Relaxed surfaces of Pd17Se15 (Pm-3m)

Miller indices refer to the conventional cell with roughly a = 10.6 Å. A slab's termination, or an adsorbate's site, needn't be the most stable one. Unless it was free, the lattice is the bulk crystal's, which may come from another functional.

A (110) slab with O added as an adsorbate (1 O, 68 Pd and 60 Se atoms), relaxed in r2SCAN with the first 69 atoms held:
129
Lattice="10.6952 0 0 0 15.1253 0 0 0 31.8435" pbc="T T F"
Se 0 15.054 6.286
Se 5.348 0.099 7.077
Pd 1.413 1.451 7.61
Pd 9.283 1.451 7.61
Pd 1.381 13.514 7.599
Pd 9.314 13.514 7.599
Se 3.535 2.464 8.369
Se 7.161 2.464 8.369
Se 3.558 12.674 8.396
Se 7.137 12.674 8.396
Pd 5.348 10.867 8.551
Se 3.208 9.278 8.85
Se 7.488 9.278 8.85
Pd 3.719 0.025 8.866
Pd 6.976 0.025 8.866
Se 2.933 5.915 8.899
Se 7.762 5.915 8.899
Pd 5.348 5.822 9.198
Pd 1.689 3.806 9.429
Pd 9.006 3.806 9.429
Se 0 2.024 9.47
Pd 1.806 11.292 9.506
Pd 8.89 11.292 9.506
Se 0 13.022 9.523
Pd 5.348 8.474 9.898
Pd 2.813 7.591 10.703
Pd 7.882 7.591 10.703
Se 5.348 4.075 10.817
Se 0 5.081 10.834
Se 0 10.038 10.784
Pd 3.738 2.267 10.887
Pd 6.957 2.267 10.887
Pd 0 7.566 10.945
Se 5.348 11.265 11.013
Pd 3.712 13.038 10.992
Pd 6.983 13.038 10.992
Pd 0 0.018 11.093
Se 2.511 0.077 11.076
Se 8.184 0.077 11.076
Pd 1.592 3.833 12.408
Pd 9.103 3.833 12.408
Pd 1.567 11.326 12.437
Pd 9.128 11.326 12.437
Se 2.89 5.882 12.492
Se 7.806 5.882 12.492
Se 2.904 9.297 12.523
Se 7.792 9.297 12.523
Pd 5.348 5.771 12.606
Pd 5.348 9.438 12.664
Se 0 1.921 12.844
Se 0 13.259 12.859
Pd 3.68 0.021 13.281
Pd 7.015 0.021 13.281
Se 3.546 2.553 13.391
Se 7.149 2.553 13.391
Se 0 7.625 13.424
Se 3.496 12.626 13.453
Se 7.199 12.626 13.453
Se 5.348 7.578 14.283
Pd 1.586 6.052 14.565
Pd 9.109 6.052 14.565
Pd 1.617 9.13 14.608
Pd 9.079 9.13 14.608
Pd 1.617 1.567 14.736
Pd 9.079 1.567 14.736
Pd 5.348 3.813 14.655
Pd 5.348 11.375 14.688
Pd 1.586 13.615 14.779
Pd 9.109 13.615 14.779
Se 5.348 0.016 15.054
Se 0 0.064 15.92
Se 3.504 5.072 15.902
Se 7.192 5.072 15.902
Se 3.552 10.112 15.964
Se 7.143 10.112 15.964
Pd 3.686 7.586 16.076
Pd 7.01 7.586 16.076
Se 0 5.718 16.482
Se 0 9.486 16.494
Pd 5.348 1.881 16.665
Pd 5.348 13.336 16.729
Se 2.903 1.747 16.809
Se 7.792 1.747 16.809
Se 2.888 13.449 16.847
Se 7.807 13.449 16.847
Pd 1.56 3.779 16.887
Pd 9.135 3.779 16.887
Pd 1.581 11.399 16.921
Pd 9.114 11.399 16.921
Pd 0 7.603 18.242
Se 5.348 3.677 18.35
Se 2.544 7.65 18.302
Se 8.151 7.65 18.302
Pd 0 0.012 18.401
Pd 3.74 5.478 18.374
Pd 6.956 5.478 18.374
Se 0 2.483 18.548
Pd 3.749 9.854 18.474
Pd 6.946 9.854 18.474
Se 5.348 11.671 18.539
Se 0 12.657 18.516
Pd 2.816 0.048 18.626
Pd 7.879 0.048 18.626
Pd 5.348 0.958 19.434
Pd 1.803 3.737 19.806
Pd 8.892 3.737 19.806
Se 0 5.467 19.787
Se 0 9.61 19.869
Pd 1.693 11.403 19.887
Pd 9.002 11.403 19.887
Pd 5.348 13.441 20.139
Se 2.929 13.512 20.431
Se 7.766 13.512 20.431
Se 3.199 1.73 20.485
Se 7.496 1.73 20.485
Pd 3.793 7.59 20.627
Pd 6.902 7.59 20.627
Pd 5.348 3.313 20.829
Se 3.552 5.096 20.941
Se 7.144 5.096 20.941
Se 3.529 10.06 20.971
Se 7.166 10.06 20.971
Pd 1.371 5.915 21.732
Pd 9.324 5.915 21.732
Pd 1.417 8.979 21.713
Pd 9.278 8.979 21.713
Se 5.348 7.679 22.506
Se 0 7.465 23.024
O 5.348 6.215 23.274

A (110) slab with O added as an adsorbate (1 O, 68 Pd and 60 Se atoms), relaxed in r2SCAN with the first 69 atoms held:
129
Lattice="10.6952 0 0 0 15.1253 0 0 0 31.8435" pbc="T T F"
Se 0 15.054 6.286
Se 5.348 0.099 7.077
Pd 1.413 1.451 7.61
Pd 9.283 1.451 7.61
Pd 1.381 13.514 7.599
Pd 9.314 13.514 7.599
Se 3.535 2.464 8.369
Se 7.161 2.464 8.369
Se 3.558 12.674 8.396
Se 7.137 12.674 8.396
Pd 5.348 10.867 8.551
Se 3.208 9.278 8.85
Se 7.488 9.278 8.85
Pd 3.719 0.025 8.866
Pd 6.976 0.025 8.866
Se 2.933 5.915 8.899
Se 7.762 5.915 8.899
Pd 5.348 5.822 9.198
Pd 1.689 3.806 9.429
Pd 9.006 3.806 9.429
Se 0 2.024 9.47
Pd 1.806 11.292 9.506
Pd 8.89 11.292 9.506
Se 0 13.022 9.523
Pd 5.348 8.474 9.898
Pd 2.813 7.591 10.703
Pd 7.882 7.591 10.703
Se 5.348 4.075 10.817
Se 0 5.081 10.834
Se 0 10.038 10.784
Pd 3.738 2.267 10.887
Pd 6.957 2.267 10.887
Pd 0 7.566 10.945
Se 5.348 11.265 11.013
Pd 3.712 13.038 10.992
Pd 6.983 13.038 10.992
Pd 0 0.018 11.093
Se 2.511 0.077 11.076
Se 8.184 0.077 11.076
Pd 1.592 3.833 12.408
Pd 9.103 3.833 12.408
Pd 1.567 11.326 12.437
Pd 9.128 11.326 12.437
Se 2.89 5.882 12.492
Se 7.806 5.882 12.492
Se 2.904 9.297 12.523
Se 7.792 9.297 12.523
Pd 5.348 5.771 12.606
Pd 5.348 9.438 12.664
Se 0 1.921 12.844
Se 0 13.259 12.859
Pd 3.68 0.021 13.281
Pd 7.015 0.021 13.281
Se 3.546 2.553 13.391
Se 7.149 2.553 13.391
Se 0 7.625 13.424
Se 3.496 12.626 13.453
Se 7.199 12.626 13.453
Se 5.348 7.578 14.283
Pd 1.586 6.052 14.565
Pd 9.109 6.052 14.565
Pd 1.617 9.13 14.608
Pd 9.079 9.13 14.608
Pd 1.617 1.567 14.736
Pd 9.079 1.567 14.736
Pd 5.348 3.813 14.655
Pd 5.348 11.375 14.688
Pd 1.586 13.615 14.779
Pd 9.109 13.615 14.779
Se 5.345 0.021 15.062
Se 10.694 0.064 15.92
Se 3.48 5.051 15.884
Se 7.21 5.062 15.897
Se 3.555 10.112 15.944
Pd 3.662 7.578 16.021
Se 7.157 10.112 15.957
Pd 7.04 7.581 16.065
Se 10.683 5.728 16.504
Se 10.691 9.461 16.525
Pd 5.341 1.887 16.684
Pd 5.347 13.334 16.736
Se 7.785 1.729 16.825
Se 2.891 1.754 16.818
Pd 1.538 3.77 16.909
Pd 9.123 3.761 16.924
Pd 1.563 11.408 16.921
Se 2.881 13.448 16.852
Se 7.807 13.439 16.853
Pd 9.106 11.386 16.972
Se 2.543 7.679 18.215
Se 5.332 3.717 18.336
Pd 3.704 5.5 18.329
Pd 0.02 7.594 18.347
Se 8.175 7.666 18.275
Pd 6.953 5.525 18.36
Pd 3.714 9.892 18.447
Pd 10.682 15.12 18.403
Pd 7.036 9.871 18.486
Se 5.378 11.651 18.526
Se 10.674 12.625 18.506
Pd 2.813 0.049 18.63
Pd 7.884 0.009 18.648
Se 10.65 2.467 18.572
Pd 5.347 0.896 19.449
Pd 1.79 3.733 19.807
Pd 8.831 3.733 19.841
Se 10.655 5.428 19.832
Pd 1.662 11.445 19.909
Pd 9.191 11.321 20.106
Se 0.227 9.412 20.198
Pd 5.401 13.371 20.159
Pd 3.886 7.572 20.334
Pd 6.779 7.647 20.401
Se 2.971 13.513 20.426
Se 3.21 1.727 20.484
Se 7.455 1.706 20.497
Se 7.832 13.452 20.461
Pd 5.356 3.3 20.791
Se 7.057 5.215 20.931
Se 3.522 10.12 20.914
Se 3.553 5.128 20.977
Se 7.241 10.019 20.978
Pd 9.244 5.955 21.734
Pd 1.305 5.725 21.782
Pd 9.187 8.833 21.806
Pd 1.804 8.662 21.894
Se 4.683 7.354 22.587
Se 0.039 7.341 23.123
O 3.263 8.062 23.292

A (110) slab with CO added as an adsorbate (1 C, 1 O, 68 Pd and 60 Se atoms), relaxed in r2SCAN with the first 69 atoms held:
130
Lattice="10.6952 0 0 0 15.1253 0 0 0 31.8435" pbc="T T F"
Se 0 15.054 6.286
Se 5.348 0.099 7.077
Pd 1.413 1.451 7.61
Pd 9.283 1.451 7.61
Pd 1.381 13.514 7.599
Pd 9.314 13.514 7.599
Se 3.535 2.464 8.369
Se 7.161 2.464 8.369
Se 3.558 12.674 8.396
Se 7.137 12.674 8.396
Pd 5.348 10.867 8.551
Se 3.208 9.278 8.85
Se 7.488 9.278 8.85
Pd 3.719 0.025 8.866
Pd 6.976 0.025 8.866
Se 2.933 5.915 8.899
Se 7.762 5.915 8.899
Pd 5.348 5.822 9.198
Pd 1.689 3.806 9.429
Pd 9.006 3.806 9.429
Se 0 2.024 9.47
Pd 1.806 11.292 9.506
Pd 8.89 11.292 9.506
Se 0 13.022 9.523
Pd 5.348 8.474 9.898
Pd 2.813 7.591 10.703
Pd 7.882 7.591 10.703
Se 5.348 4.075 10.817
Se 0 5.081 10.834
Se 0 10.038 10.784
Pd 3.738 2.267 10.887
Pd 6.957 2.267 10.887
Pd 0 7.566 10.945
Se 5.348 11.265 11.013
Pd 3.712 13.038 10.992
Pd 6.983 13.038 10.992
Pd 0 0.018 11.093
Se 2.511 0.077 11.076
Se 8.184 0.077 11.076
Pd 1.592 3.833 12.408
Pd 9.103 3.833 12.408
Pd 1.567 11.326 12.437
Pd 9.128 11.326 12.437
Se 2.89 5.882 12.492
Se 7.806 5.882 12.492
Se 2.904 9.297 12.523
Se 7.792 9.297 12.523
Pd 5.348 5.771 12.606
Pd 5.348 9.438 12.664
Se 0 1.921 12.844
Se 0 13.259 12.859
Pd 3.68 0.021 13.281
Pd 7.015 0.021 13.281
Se 3.546 2.553 13.391
Se 7.149 2.553 13.391
Se 0 7.625 13.424
Se 3.496 12.626 13.453
Se 7.199 12.626 13.453
Se 5.348 7.578 14.283
Pd 1.586 6.052 14.565
Pd 9.109 6.052 14.565
Pd 1.617 9.13 14.608
Pd 9.079 9.13 14.608
Pd 1.617 1.567 14.736
Pd 9.079 1.567 14.736
Pd 5.348 3.813 14.655
Pd 5.348 11.375 14.688
Pd 1.586 13.615 14.779
Pd 9.109 13.615 14.779
Se 5.345 0.004 15.053
Se 0.002 0.07 15.921
Se 3.532 5.095 15.933
Se 7.162 5.076 15.89
Se 3.536 10.129 15.95
Se 7.151 10.112 15.951
Pd 3.69 7.598 16.063
Pd 6.991 7.592 16.068
Se 10.684 5.721 16.49
Se 0.013 9.498 16.495
Pd 5.344 1.822 16.711
Pd 5.337 13.331 16.745
Se 7.802 1.729 16.814
Se 2.895 1.777 16.822
Se 7.788 13.426 16.822
Pd 1.586 3.831 16.938
Pd 9.125 3.78 16.873
Pd 1.592 11.437 16.929
Pd 9.11 11.398 16.909
Se 2.892 13.498 16.876
Pd 10.669 7.612 18.243
Se 2.518 7.612 18.269
Se 8.123 7.571 18.295
Pd 0.033 0.061 18.403
Se 5.319 3.57 18.431
Pd 6.945 5.355 18.362
Pd 6.91 9.778 18.447
Se 0.002 2.566 18.521
Pd 3.685 5.411 18.457
Pd 3.736 9.822 18.453
Se 5.339 11.645 18.544
Se 0.001 12.685 18.488
Pd 7.947 15.123 18.581
Pd 2.842 0.132 18.651
Pd 5.459 1.128 19.776
Pd 8.879 3.745 19.815
Se 0.057 9.611 19.846
Pd 9 11.333 19.838
Pd 1.588 3.942 19.937
Se 10.466 5.636 19.914
Pd 1.708 11.431 19.862
Pd 5.357 13.483 20.197
Se 7.823 1.626 20.411
Se 7.841 13.444 20.4
Se 2.876 13.546 20.436
Se 2.947 1.887 20.539
Pd 6.908 7.614 20.509
Pd 3.691 7.66 20.501
Pd 4.883 3.482 20.849
Se 7.018 5.042 20.901
Se 7.151 10.045 20.965
Se 3.523 10.101 20.969
Se 3.307 5.314 21.188
C 5.389 15.046 21.442
Pd 9.315 9.252 21.745
Pd 9.034 6.29 21.82
Pd 1.416 9.025 21.761
Pd 1.092 5.988 21.885
Se 5.31 7.747 22.307
O 5.377 0.17 22.568
Se 10.571 7.683 23.148

A (110) slab with CO added as an adsorbate (1 C, 1 O, 68 Pd and 60 Se atoms), relaxed in r2SCAN with the first 69 atoms held:
130
Lattice="10.6952 0 0 0 15.1253 0 0 0 31.8435" pbc="T T F"
Se 0 15.054 6.286
Se 5.348 0.099 7.077
Pd 1.413 1.451 7.61
Pd 9.283 1.451 7.61
Pd 1.381 13.514 7.599
Pd 9.314 13.514 7.599
Se 3.535 2.464 8.369
Se 7.161 2.464 8.369
Se 3.558 12.674 8.396
Se 7.137 12.674 8.396
Pd 5.348 10.867 8.551
Se 3.208 9.278 8.85
Se 7.488 9.278 8.85
Pd 3.719 0.025 8.866
Pd 6.976 0.025 8.866
Se 2.933 5.915 8.899
Se 7.762 5.915 8.899
Pd 5.348 5.822 9.198
Pd 1.689 3.806 9.429
Pd 9.006 3.806 9.429
Se 0 2.024 9.47
Pd 1.806 11.292 9.506
Pd 8.89 11.292 9.506
Se 0 13.022 9.523
Pd 5.348 8.474 9.898
Pd 2.813 7.591 10.703
Pd 7.882 7.591 10.703
Se 5.348 4.075 10.817
Se 0 5.081 10.834
Se 0 10.038 10.784
Pd 3.738 2.267 10.887
Pd 6.957 2.267 10.887
Pd 0 7.566 10.945
Se 5.348 11.265 11.013
Pd 3.712 13.038 10.992
Pd 6.983 13.038 10.992
Pd 0 0.018 11.093
Se 2.511 0.077 11.076
Se 8.184 0.077 11.076
Pd 1.592 3.833 12.408
Pd 9.103 3.833 12.408
Pd 1.567 11.326 12.437
Pd 9.128 11.326 12.437
Se 2.89 5.882 12.492
Se 7.806 5.882 12.492
Se 2.904 9.297 12.523
Se 7.792 9.297 12.523
Pd 5.348 5.771 12.606
Pd 5.348 9.438 12.664
Se 0 1.921 12.844
Se 0 13.259 12.859
Pd 3.68 0.021 13.281
Pd 7.015 0.021 13.281
Se 3.546 2.553 13.391
Se 7.149 2.553 13.391
Se 0 7.625 13.424
Se 3.496 12.626 13.453
Se 7.199 12.626 13.453
Se 5.348 7.578 14.283
Pd 1.586 6.052 14.565
Pd 9.109 6.052 14.565
Pd 1.617 9.13 14.608
Pd 9.079 9.13 14.608
Pd 1.617 1.567 14.736
Pd 9.079 1.567 14.736
Pd 5.348 3.813 14.655
Pd 5.348 11.375 14.688
Pd 1.586 13.615 14.779
Pd 9.109 13.615 14.779
Se 5.348 0.015 15.056
Se 0 0.063 15.92
Se 3.5 5.067 15.895
Se 7.196 5.067 15.896
Se 3.551 10.12 15.954
Se 7.145 10.121 15.953
Pd 3.684 7.588 16.061
Pd 7.011 7.588 16.061
Se 0 5.7 16.484
Se 0 9.49 16.491
Pd 5.348 1.858 16.689
Pd 5.348 13.352 16.749
Se 2.903 1.73 16.824
Se 7.793 1.73 16.825
Pd 1.568 3.765 16.911
Pd 9.127 3.765 16.911
Pd 1.587 11.403 16.923
Pd 9.108 11.404 16.923
Se 2.891 13.451 16.853
Se 7.804 13.452 16.854
Pd 0 7.595 18.24
Se 5.347 3.705 18.33
Se 2.524 7.668 18.27
Se 8.17 7.668 18.269
Pd 0 0.007 18.401
Pd 3.718 5.486 18.358
Pd 6.977 5.486 18.359
Pd 3.747 9.86 18.462
Pd 6.948 9.86 18.461
Se 0 12.643 18.51
Pd 2.823 0.024 18.644
Pd 7.872 0.025 18.645
Se 0 2.484 18.552
Se 5.347 11.697 18.577
Pd 5.347 0.958 19.437
Pd 1.783 3.761 19.833
Pd 8.912 3.761 19.832
Se 0 5.494 19.826
Se 10.694 9.568 19.871
Pd 1.683 11.344 19.899
Pd 9.01 11.345 19.898
Pd 5.349 13.345 20.421
Se 3.193 1.763 20.468
Se 7.501 1.764 20.471
Pd 3.728 7.594 20.494
Pd 6.966 7.594 20.493
Se 2.837 13.468 20.461
Se 7.859 13.47 20.463
Pd 5.349 3.337 20.788
Se 3.548 5.124 20.958
Se 7.148 5.125 20.959
Se 3.543 10.024 20.975
Se 7.152 10.024 20.975
Pd 1.412 9.023 21.736
Pd 9.281 9.02 21.737
Pd 1.375 5.962 21.762
Pd 9.32 5.964 21.763
C 5.348 14.471 21.96
Se 5.348 7.591 22.294
O 5.347 15.023 22.952
Se 0.002 7.509 23.073

A (110) slab (68 Pd and 60 Se atoms), relaxed in r2SCAN with the first 69 atoms held:
128
Lattice="10.6952 0 0 0 15.1253 0 0 0 31.8435" pbc="T T F"
Se 0 15.054 6.286
Se 5.348 0.099 7.077
Pd 1.413 1.451 7.61
Pd 9.283 1.451 7.61
Pd 1.381 13.514 7.599
Pd 9.314 13.514 7.599
Se 3.535 2.464 8.369
Se 7.161 2.464 8.369
Se 3.558 12.674 8.396
Se 7.137 12.674 8.396
Pd 5.348 10.867 8.551
Se 3.208 9.278 8.85
Se 7.488 9.278 8.85
Pd 3.719 0.025 8.866
Pd 6.976 0.025 8.866
Se 2.933 5.915 8.899
Se 7.762 5.915 8.899
Pd 5.348 5.822 9.198
Pd 1.689 3.806 9.429
Pd 9.006 3.806 9.429
Se 0 2.024 9.47
Pd 1.806 11.292 9.506
Pd 8.89 11.292 9.506
Se 0 13.022 9.523
Pd 5.348 8.474 9.898
Pd 2.813 7.591 10.703
Pd 7.882 7.591 10.703
Se 5.348 4.075 10.817
Se 0 5.081 10.834
Se 0 10.038 10.784
Pd 3.738 2.267 10.887
Pd 6.957 2.267 10.887
Pd 0 7.566 10.945
Se 5.348 11.265 11.013
Pd 3.712 13.038 10.992
Pd 6.983 13.038 10.992
Pd 0 0.018 11.093
Se 2.511 0.077 11.076
Se 8.184 0.077 11.076
Pd 1.592 3.833 12.408
Pd 9.103 3.833 12.408
Pd 1.567 11.326 12.437
Pd 9.128 11.326 12.437
Se 2.89 5.882 12.492
Se 7.806 5.882 12.492
Se 2.904 9.297 12.523
Se 7.792 9.297 12.523
Pd 5.348 5.771 12.606
Pd 5.348 9.438 12.664
Se 0 1.921 12.844
Se 0 13.259 12.859
Pd 3.68 0.021 13.281
Pd 7.015 0.021 13.281
Se 3.546 2.553 13.391
Se 7.149 2.553 13.391
Se 0 7.625 13.424
Se 3.496 12.626 13.453
Se 7.199 12.626 13.453
Se 5.348 7.578 14.283
Pd 1.586 6.052 14.565
Pd 9.109 6.052 14.565
Pd 1.617 9.13 14.608
Pd 9.079 9.13 14.608
Pd 1.617 1.567 14.736
Pd 9.079 1.567 14.736
Pd 5.348 3.813 14.655
Pd 5.348 11.375 14.688
Pd 1.586 13.615 14.779
Pd 9.109 13.615 14.779
Se 5.347 0.016 15.059
Se 0 0.062 15.921
Se 3.499 5.063 15.894
Se 7.2 5.062 15.89
Se 3.548 10.115 15.954
Se 7.148 10.116 15.954
Pd 3.681 7.583 16.06
Pd 7.015 7.583 16.061
Se 0.001 5.698 16.484
Se -0.001 9.484 16.498
Pd 5.348 1.874 16.681
Pd 5.347 13.333 16.736
Se 2.903 1.733 16.82
Se 7.792 1.734 16.821
Pd 1.567 3.762 16.908
Pd 9.131 3.763 16.907
Pd 1.589 11.396 16.934
Pd 9.104 11.397 16.937
Se 2.888 13.446 16.852
Se 7.805 13.447 16.852
Pd 0.002 7.582 18.249
Se 5.349 3.697 18.338
Pd 6.982 5.476 18.35
Se 2.515 7.641 18.266
Se 8.184 7.639 18.265
Pd 10.692 0.004 18.4
Pd 3.718 5.474 18.356
Pd 3.738 9.832 18.456
Pd 6.95 9.828 18.458
Se 5.345 11.643 18.529
Se 10.694 12.644 18.515
Pd 2.814 0.029 18.642
Pd 7.882 0.03 18.644
Se 0 2.476 18.561
Pd 5.348 0.919 19.457
Pd 1.808 3.73 19.841
Pd 8.889 3.736 19.834
Se 0.002 5.462 19.814
Se 0.004 9.589 19.871
Pd 1.695 11.372 19.91
Pd 9.003 11.366 19.918
Pd 5.351 13.391 20.147
Se 2.936 13.479 20.445
Se 7.765 13.479 20.449
Se 3.201 1.714 20.499
Se 7.489 1.719 20.496
Pd 3.722 7.585 20.479
Pd 6.968 7.59 20.47
Pd 5.354 3.308 20.803
Se 7.135 5.117 20.948
Se 3.558 5.113 20.952
Se 3.535 10.023 20.973
Se 7.157 10.027 20.977
Pd 1.374 5.94 21.749
Pd 9.312 5.96 21.734
Pd 1.414 9.005 21.728
Pd 9.282 9.016 21.728
Se 5.35 7.647 22.271
Se 10.694 7.492 23.054
